Relaxed structures from a DFT study of F on O's site in amorphous In-Zn oxide (In:Zn = 1:1)

They can include metastable forms and reference structures, such as a clean host or a free molecule. Learned potentials proposed many of the starting structures, and made any amorphous part.

A periodic cell (FIn36O89Zn36, charge +1), relaxed in r2SCAN:
162
Lattice="12.7836 0 0 0 12.7836 0 0 0 12.7836" pbc="T T T"
O 8.181 5.251 0.228
O 5.349 7.037 0.227
O 2.149 3.738 0.282
Zn 8.621 0.757 0.434
In 10.338 5.588 0.363
Zn 5.132 9.09 0.388
Zn 1.008 2.22 0.526
In 7.548 7.221 0.452
In 4.414 12.287 0.483
O 10.717 0.994 0.577
Zn 5.931 2.485 0.584
O 9.643 7.718 0.566
Zn 1.558 10.319 0.747
O 12.157 6.372 0.922
O 7.876 2.596 1.047
O 2.459 6.63 0.996
O 10.785 10.415 1.13
In 11.617 8.399 1.229
Zn 10.715 2.827 1.285
F 7.039 9.185 1.269
In 1.036 5.11 1.474
In 11.948 12.326 1.499
In 8.702 10.515 1.558
O 12.537 3.361 1.699
O 5.427 4.151 1.669
O 2.861 11.379 1.767
O 0.802 0.844 1.977
O 3.972 1.28 2.042
O 4.166 8.716 1.958
O 8.561 12.525 2.024
O 5.701 11.604 2.089
In 7.742 4.41 2.173
O 9.98 4.41 2.233
O 0.638 9.256 2.155
Zn 5.043 6.87 2.291
O 7.032 6.655 2.538
In 2.283 7.903 2.704
In 3.949 3.241 2.887
In 2.463 0.216 3.134
O 2.027 3.852 3.143
In 4.353 10.404 3.186
In 5.794 0.496 3.327
O 0.863 6.404 3.33
In 0.264 2.405 3.511
O 11.083 8.412 3.534
O 11.515 11.763 3.456
O 8.468 9.836 3.567
Zn 7.203 8.195 3.728
Zn 12.294 10.011 3.686
In 9.594 12.754 3.732
O 3.867 6.709 3.846
O 10.876 1.782 3.908
O 5.451 2.397 4.066
O 8.179 4.02 4.176
In 10.269 3.821 4.327
O 2.884 9.266 4.346
O 4.104 12.259 4.341
In 11.883 6.735 4.417
O 5.749 9.353 4.447
O 7.421 12.697 4.532
O 1.405 1.14 4.729
O 12.464 4.058 4.835
Zn 9.69 8.906 4.842
Zn 7.132 10.742 4.772
In 1.551 5.145 4.885
Zn 6.702 3.249 5.205
Zn 8.118 5.797 5.212
O 10.207 5.83 5.204
Zn 4.417 5.606 5.317
Zn 4.351 8.246 5.295
O 6.221 5.163 5.473
O 8.095 7.772 5.479
O 3.179 4.215 5.64
O 12.767 9.934 5.624
Zn 1.901 10.266 5.582
O 9.831 12.393 5.747
Zn 10.996 1.194 5.899
O 0.382 6.638 6.065
Zn 4.142 12.663 6.238
Zn 11.273 11.105 6.307
O 10.403 2.958 6.409
O 2.375 11.796 6.593
In 7.896 0.081 6.665
O 7.29 2.222 6.731
O 10.187 9.484 6.726
O 7.433 10.745 6.698
Zn 12.132 3.8 6.848
In 1.35 0.853 6.873
O 4.731 7.111 6.876
Zn 0.433 8.409 6.879
O 12.129 0.061 7.044
O 8.315 4.992 7.177
Zn 10.018 6.023 7.194
O 5.802 12.761 7.176
In 8.075 8.896 7.338
O 3.488 1.499 7.351
O 2.293 8.973 7.373
O 0.887 2.864 7.512
In 6.273 5.583 7.519
In 2.914 3.622 7.643
Zn 5.588 1.901 7.686
In 8.868 3.019 7.871
O 5.057 3.925 8.015
O 2.315 5.637 8.001
O 9.219 0.887 8.215
O 11.46 5.126 8.162
Zn 2.376 10.765 8.216
O 9.187 7.373 8.346
Zn 6.024 11.157 8.338
In 3.281 7.436 8.424
Zn 10.617 8.749 8.599
Zn 11.225 0.613 8.657
O 12.435 8.115 8.701
In 0.469 6.039 8.857
O 6.715 9.314 8.934
O 4.113 11.407 9.006
O 1.433 0.576 9.125
In 3.53 0.765 9.516
O 6.542 5.979 9.516
O 11.427 2.286 9.609
Zn 0.688 2.464 9.627
O 5.42 1.685 9.674
O 8.873 3.977 9.749
Zn 8.509 6.015 9.699
O 2.915 2.971 9.798
O 7.258 11.946 9.803
O 1.428 10.614 9.898
Zn 8.998 0.078 9.992
Zn 6.095 7.772 10.049
In 4.948 3.8 10.095
O 9.769 9.631 10.145
In 11.027 4.293 10.188
O 1.73 7.151 10.218
O 4.208 8.245 10.173
O 0.393 4.459 10.292
O 10.939 12.462 10.46
In 0.621 8.844 10.581
In 7.61 10.138 10.803
In 3.642 10.347 10.763
Zn 6.533 0.644 10.871
O 10.137 6.13 10.925
In 1.02 12.435 11.004
Zn 2.12 4.182 11.228
O 3.824 5.275 11.234
Zn 9.912 8.007 11.301
O 7.596 8.088 11.333
O 8.408 1.34 11.365
Zn 11.237 1.498 11.494
O 3.136 12.425 11.478
O 0.449 1.572 11.592
O 6.154 3.721 11.746
In 10.782 10.768 11.734
In 8.277 3.431 11.761
O 11.796 8.836 11.838
In 3.132 7.189 11.874
O 5.346 10.503 11.983
O 2.362 9.225 12.109
O 10.447 3.595 12.169
O 8.7 11.101 12.309
O 5.824 0.789 12.613
O 0.131 11.419 12.599
Zn 5.064 5.085 12.751

A periodic cell (FIn36O89Zn36, charge +1), relaxed in HSE06:
162
Lattice="12.7836 0 0 0 12.7836 0 0 0 12.7836" pbc="T T T"
O 8.179 5.265 0.219
O 5.357 7.057 0.22
O 2.133 3.745 0.296
In 10.334 5.586 0.357
In 7.563 7.236 0.43
Zn 5.141 9.094 0.411
Zn 8.643 0.803 0.461
Zn 1.006 2.218 0.54
In 4.388 12.284 0.504
O 10.73 1.006 0.58
Zn 5.954 2.507 0.56
O 9.662 7.706 0.551
Zn 1.554 10.31 0.753
O 12.149 6.358 0.92
O 7.886 2.626 1.037
O 2.455 6.634 0.995
O 10.818 10.393 1.134
In 11.636 8.382 1.229
Zn 10.735 2.848 1.277
F 7.063 9.201 1.255
In 1.037 5.114 1.477
In 8.746 10.503 1.537
In 11.939 12.333 1.505
O 5.425 4.157 1.645
O 12.546 3.369 1.721
O 2.834 11.385 1.791
O 0.781 0.842 1.995
O 4.158 8.717 1.978
O 8.612 12.5 2.004
O 3.92 1.271 2.064
O 5.661 11.633 2.13
In 7.757 4.429 2.159
O 9.979 4.421 2.23
O 0.647 9.23 2.156
Zn 5.05 6.878 2.289
O 7.041 6.67 2.511
In 2.294 7.891 2.713
In 3.944 3.235 2.825
In 2.438 0.215 3.15
O 2.042 3.842 3.152
In 4.332 10.407 3.194
O 0.868 6.389 3.321
In 5.739 0.498 3.369
O 11.5 11.756 3.444
In 0.259 2.402 3.517
O 11.097 8.39 3.527
O 8.482 9.842 3.543
Zn 7.211 8.216 3.705
Zn 12.298 10.003 3.675
In 9.589 12.758 3.727
O 10.857 1.791 3.902
O 3.88 6.707 3.851
O 5.436 2.416 4.032
O 8.174 4.037 4.159
In 10.26 3.823 4.321
In 11.89 6.723 4.403
O 2.883 9.265 4.353
O 5.75 9.364 4.431
O 4.069 12.258 4.364
O 7.41 12.716 4.517
O 1.373 1.127 4.737
Zn 7.141 10.752 4.746
O 12.462 4.042 4.832
Zn 9.696 8.901 4.815
In 1.54 5.126 4.868
Zn 6.696 3.247 5.184
Zn 8.11 5.792 5.225
O 10.222 5.818 5.189
Zn 4.408 5.604 5.333
Zn 4.365 8.244 5.282
O 6.212 5.152 5.503
O 8.101 7.771 5.453
O 12.773 9.929 5.615
Zn 1.904 10.262 5.6
O 3.147 4.247 5.684
O 9.818 12.408 5.732
Zn 10.983 1.203 5.89
O 0.388 6.631 6.029
Zn 11.28 11.119 6.287
Zn 4.124 12.656 6.266
O 10.396 2.967 6.407
In 7.884 0.081 6.647
O 2.356 11.797 6.619
O 7.269 2.221 6.729
O 10.192 9.493 6.701
O 7.454 10.749 6.672
Zn 12.133 3.798 6.849
In 1.339 0.852 6.882
O 4.722 7.106 6.882
Zn 0.451 8.386 6.868
O 12.116 0.076 7.041
O 8.312 4.99 7.181
Zn 10.032 6.002 7.182
O 5.804 12.745 7.183
In 8.091 8.898 7.292
O 3.479 1.5 7.37
O 2.292 8.967 7.391
O 0.888 2.856 7.516
In 6.259 5.56 7.534
Zn 5.58 1.885 7.711
In 2.902 3.626 7.661
In 8.853 3.018 7.851
O 2.309 5.64 8.048
O 5.041 3.921 8.059
O 9.198 0.893 8.206
O 11.48 5.127 8.17
Zn 2.375 10.757 8.235
O 9.206 7.384 8.302
In 3.282 7.432 8.425
Zn 6.033 11.159 8.363
Zn 10.646 8.731 8.548
Zn 11.208 0.61 8.66
O 12.461 8.095 8.702
In 0.473 6.031 8.896
O 6.771 9.322 8.907
O 4.107 11.395 9.031
O 1.422 0.567 9.13
In 3.508 0.748 9.521
O 6.573 6.035 9.482
O 11.426 2.281 9.618
Zn 0.683 2.458 9.632
O 5.391 1.65 9.696
O 8.883 3.965 9.731
Zn 8.525 6.024 9.663
O 2.893 2.962 9.809
O 7.27 11.925 9.837
O 1.413 10.617 9.915
Zn 8.982 0.123 9.999
Zn 6.094 7.808 10.037
In 4.904 3.746 10.121
O 9.852 9.6 10.134
In 11.023 4.281 10.182
O 4.197 8.254 10.166
O 0.377 4.456 10.309
O 1.723 7.14 10.25
O 10.919 12.456 10.461
In 0.639 8.838 10.579
In 7.778 10.101 10.708
In 3.615 10.359 10.789
Zn 6.508 0.605 10.911
O 10.143 6.116 10.909
In 1.025 12.441 11.015
Zn 2.111 4.189 11.242
O 3.825 5.271 11.237
Zn 10.001 7.987 11.307
O 7.582 8.116 11.331
O 8.375 1.35 11.384
Zn 11.252 1.479 11.493
O 3.108 12.45 11.475
O 0.452 1.566 11.602
In 8.282 3.443 11.742
O 6.171 3.736 11.714
In 10.829 10.766 11.741
O 11.835 8.839 11.848
In 3.128 7.186 11.877
O 2.343 9.212 12.105
O 5.209 10.567 12.084
O 10.434 3.61 12.166
O 8.758 11.041 12.286
O 5.763 0.811 12.628
O 0.121 11.437 12.603
Zn 5.106 5.111 12.723

A periodic cell (FIn36O89Zn36, charge -1), relaxed in r2SCAN:
162
Lattice="12.7836 0 0 0 12.7836 0 0 0 12.7836" pbc="T T T"
Zn 8.904 0.254 0.155
O 8.049 5.484 0.286
In 10.334 5.613 0.411
O 10.771 0.971 0.506
Zn 6.417 2.068 0.454
O 2.35 3.574 0.458
In 4.119 12.28 0.52
Zn 1.014 2.127 0.557
O 9.742 7.663 0.598
Zn 5.198 8.939 0.577
In 7.63 7.587 0.653
Zn 1.532 10.234 0.747
O 12.206 6.391 0.854
O 10.777 10.46 0.93
O 2.533 6.537 1.04
O 7.911 2.787 1.194
In 11.588 8.461 1.19
Zn 10.656 2.791 1.331
In 1.012 5.093 1.453
In 11.879 12.217 1.515
O 12.544 3.356 1.583
In 7.403 10.463 1.552
O 5.262 4.769 1.824
O 8.422 12.269 1.833
O 2.747 11.282 1.912
O 0.7 0.793 2.024
O 3.794 1.16 2.035
O 9.974 4.474 2.247
In 7.661 4.603 2.214
O 4.255 8.462 2.17
O 0.582 9.207 2.183
O 5.61 11.551 2.166
In 3.839 3.27 2.291
Zn 4.916 6.569 2.613
O 6.957 6.808 2.668
In 2.22 7.855 2.706
O 2.029 3.832 3.144
In 2.327 0.177 3.215
In 4.23 10.317 3.245
O 0.815 6.363 3.268
In 5.651 0.532 3.354
In 0.263 2.494 3.486
O 11.396 11.61 3.485
O 11.015 8.326 3.601
O 5.467 2.535 3.691
Zn 12.241 9.884 3.731
In 9.276 11.937 3.656
O 10.981 1.902 3.751
O 8.301 9.962 3.805
Zn 6.977 8.213 3.984
O 8.139 4.085 4.186
O 3.586 6.671 4.166
In 10.225 3.81 4.306
O 2.675 9.307 4.308
In 11.877 6.614 4.412
O 4.026 12.245 4.361
O 7.236 12.575 4.521
O 5.497 9.333 4.694
O 1.292 1.133 4.768
O 12.483 4.172 4.817
In 1.688 5.196 4.829
Zn 9.604 8.813 4.855
Zn 6.819 10.71 5.04
Zn 6.598 3.227 5.079
Zn 8.091 5.764 5.316
O 10.178 5.807 5.254
Zn 1.751 10.456 5.446
Zn 4.414 5.576 5.546
Zn 10.966 1.105 5.553
O 6.213 5.103 5.603
O 8.025 7.744 5.581
Zn 3.956 8.285 5.586
O 9.726 12.37 5.643
O 3.181 4.148 5.718
O 12.724 9.909 5.676
O 0.456 6.635 5.996
Zn 4.106 12.679 6.25
O 10.415 2.873 6.344
Zn 11.205 11.11 6.315
In 7.877 0.097 6.637
O 2.348 11.787 6.603
O 7.279 2.228 6.652
O 10.16 9.478 6.717
Zn 12.144 3.749 6.771
Zn 0.616 8.354 6.816
O 12.039 0.085 6.915
In 1.286 0.849 6.887
O 7.441 10.743 6.852
O 4.79 7.029 7.019
O 5.786 12.761 7.125
Zn 10.093 5.965 7.226
O 2.559 8.821 7.2
O 3.5 1.492 7.34
O 8.347 4.983 7.255
In 8.117 8.859 7.441
O 0.865 2.856 7.563
Zn 5.604 1.9 7.692
In 2.923 3.58 7.691
In 6.308 5.554 7.673
In 8.898 3.004 7.819
O 2.336 5.59 7.998
Zn 2.521 10.598 8.113
O 9.222 0.88 8.24
O 5.084 3.904 8.156
O 11.513 5.027 8.188
O 9.311 7.339 8.347
Zn 6.015 11.11 8.342
In 3.361 7.324 8.549
Zn 10.782 8.681 8.488
Zn 11.239 0.549 8.627
O 12.591 8.027 8.629
In 0.517 5.927 8.894
O 1.459 0.557 9.029
O 6.82 9.282 9.045
O 4.145 11.325 8.998
In 3.521 0.688 9.488
Zn 0.718 2.432 9.648
O 6.671 6.088 9.624
O 5.406 1.602 9.657
O 11.413 2.211 9.688
Zn 8.602 5.987 9.703
O 7.165 11.995 9.694
O 2.895 2.902 9.843
O 8.91 3.911 9.755
O 1.545 10.442 9.789
Zn 8.823 0.337 10.021
O 9.995 9.584 10.025
In 4.917 3.626 10.23
O 1.828 7.032 10.22
O 4.256 8.27 10.198
In 11.052 4.224 10.252
O 11.725 12.325 10.266
O 0.433 4.405 10.405
Zn 6.206 7.829 10.372
In 0.692 8.714 10.569
In 8.011 10.291 10.611
In 3.551 10.277 10.781
Zn 6.356 0.431 10.932
O 10.186 6.097 10.918
In 0.983 12.359 10.858
O 3.861 5.179 11.296
Zn 9.954 7.99 11.285
Zn 2.182 4.069 11.361
O 7.854 8.345 11.447
O 9.34 11.841 11.414
O 3.044 12.398 11.373
Zn 11.426 1.323 11.471
O 8.101 1.43 11.518
O 0.601 1.584 11.575
In 11.092 10.761 11.592
In 8.3 3.538 11.821
O 6.185 3.667 11.849
O 11.855 8.748 11.785
In 3.226 7.132 11.91
O 2.222 9.061 12.13
O 10.392 3.653 12.247
O 4.706 10.453 12.438
F 7.1 11.261 12.359
O 5.33 0.877 12.461
O 5.449 7.2 12.529
O 0.274 11.431 12.628
Zn 5.39 5.241 12.682

A periodic cell (FIn36O89Zn36, charge -1), relaxed in HSE06:
162
Lattice="12.7836 0 0 0 12.7836 0 0 0 12.7836" pbc="T T T"
Zn 8.915 0.236 0.148
O 8.051 5.5 0.289
Zn 6.396 2.116 0.444
In 10.325 5.621 0.407
O 10.777 0.966 0.509
O 2.329 3.589 0.467
In 4.114 12.282 0.524
Zn 1.012 2.127 0.57
In 7.634 7.597 0.647
O 9.747 7.669 0.586
Zn 5.178 8.944 0.576
Zn 1.538 10.232 0.744
O 12.192 6.383 0.855
O 10.813 10.45 0.908
O 2.505 6.546 1.027
O 7.904 2.819 1.18
In 11.604 8.455 1.158
Zn 10.668 2.802 1.325
In 1.005 5.095 1.452
In 11.881 12.212 1.505
O 12.549 3.359 1.603
In 7.381 10.467 1.556
O 5.241 4.749 1.816
O 8.437 12.238 1.83
O 2.747 11.298 1.914
O 0.69 0.788 2.036
O 3.782 1.171 2.039
O 9.978 4.488 2.247
In 7.693 4.621 2.206
O 4.229 8.471 2.167
O 0.587 9.188 2.17
O 5.598 11.553 2.181
In 3.834 3.268 2.313
Zn 4.917 6.57 2.59
O 6.953 6.805 2.656
In 2.219 7.842 2.705
In 2.326 0.19 3.209
O 2.032 3.818 3.155
In 4.216 10.316 3.242
O 0.817 6.35 3.261
In 5.631 0.518 3.374
In 0.263 2.491 3.496
O 11.379 11.598 3.457
O 11.02 8.314 3.612
O 5.463 2.514 3.695
Zn 12.236 9.874 3.715
In 9.271 11.919 3.652
O 10.987 1.932 3.765
O 8.309 9.961 3.816
Zn 6.991 8.224 3.968
O 8.147 4.104 4.177
O 3.597 6.664 4.154
In 10.23 3.824 4.305
O 2.676 9.302 4.303
In 11.886 6.616 4.405
O 4.008 12.245 4.361
O 7.229 12.574 4.514
O 5.497 9.338 4.676
O 1.294 1.127 4.766
O 12.492 4.166 4.823
In 1.677 5.187 4.819
Zn 9.611 8.808 4.862
Zn 6.824 10.705 5.043
Zn 6.613 3.226 5.065
O 10.195 5.804 5.249
Zn 8.091 5.763 5.334
Zn 4.411 5.569 5.542
Zn 1.762 10.438 5.466
Zn 10.947 1.122 5.561
O 6.21 5.09 5.619
O 8.025 7.748 5.58
Zn 3.966 8.273 5.565
O 9.718 12.382 5.624
O 3.154 4.17 5.742
O 12.729 9.911 5.663
O 0.466 6.642 5.964
Zn 11.214 11.121 6.3
Zn 4.093 12.685 6.256
O 10.407 2.891 6.351
In 7.872 0.1 6.621
O 2.34 11.789 6.615
O 7.275 2.224 6.659
O 10.167 9.492 6.725
Zn 12.148 3.753 6.779
Zn 0.613 8.343 6.818
O 7.454 10.752 6.85
O 12.035 0.098 6.915
In 1.281 0.846 6.888
O 4.771 7.014 7.02
O 5.788 12.759 7.116
Zn 10.105 5.954 7.223
O 2.554 8.825 7.206
O 3.496 1.498 7.349
O 8.343 4.984 7.272
In 8.137 8.87 7.43
O 0.867 2.842 7.564
Zn 5.597 1.891 7.705
In 2.909 3.582 7.701
In 6.291 5.539 7.672
In 8.89 3.001 7.814
O 2.322 5.588 8.035
Zn 2.53 10.601 8.125
O 9.215 0.882 8.233
O 5.071 3.903 8.174
O 11.528 5.033 8.201
O 9.325 7.347 8.324
Zn 6.029 11.121 8.349
In 3.349 7.325 8.541
Zn 10.789 8.681 8.495
Zn 11.239 0.552 8.633
O 12.602 8.02 8.637
In 0.516 5.927 8.934
O 1.462 0.548 9.031
O 6.855 9.293 9.031
O 4.15 11.324 9.01
In 3.51 0.682 9.486
O 6.682 6.109 9.589
O 5.379 1.595 9.671
O 11.415 2.21 9.704
Zn 0.716 2.426 9.655
Zn 8.609 5.974 9.665
O 7.16 11.989 9.719
O 2.884 2.903 9.844
O 8.918 3.894 9.75
O 1.557 10.442 9.804
Zn 8.801 0.34 10.016
O 9.998 9.575 10.04
In 4.894 3.616 10.233
O 1.831 7.036 10.234
O 4.253 8.271 10.18
In 11.046 4.218 10.257
Zn 6.213 7.843 10.338
O 11.742 12.314 10.269
O 0.417 4.407 10.421
In 0.714 8.718 10.572
In 8.025 10.291 10.611
In 3.559 10.278 10.786
Zn 6.349 0.44 10.948
O 10.179 6.089 10.907
In 0.994 12.357 10.863
O 3.859 5.172 11.298
Zn 9.95 7.982 11.285
Zn 2.177 4.067 11.368
O 9.355 11.838 11.398
O 3.049 12.402 11.371
Zn 11.447 1.296 11.473
O 8.1 1.431 11.523
O 7.835 8.359 11.451
O 0.614 1.574 11.583
In 11.101 10.757 11.586
In 8.305 3.531 11.818
O 6.195 3.68 11.816
O 11.877 8.754 11.769
In 3.23 7.127 11.909
O 2.244 9.06 12.125
O 10.381 3.672 12.25
O 4.7 10.468 12.441
F 7.119 11.242 12.363
O 5.346 0.863 12.498
O 5.424 7.199 12.548
O 0.285 11.439 12.628
Zn 5.388 5.237 12.681
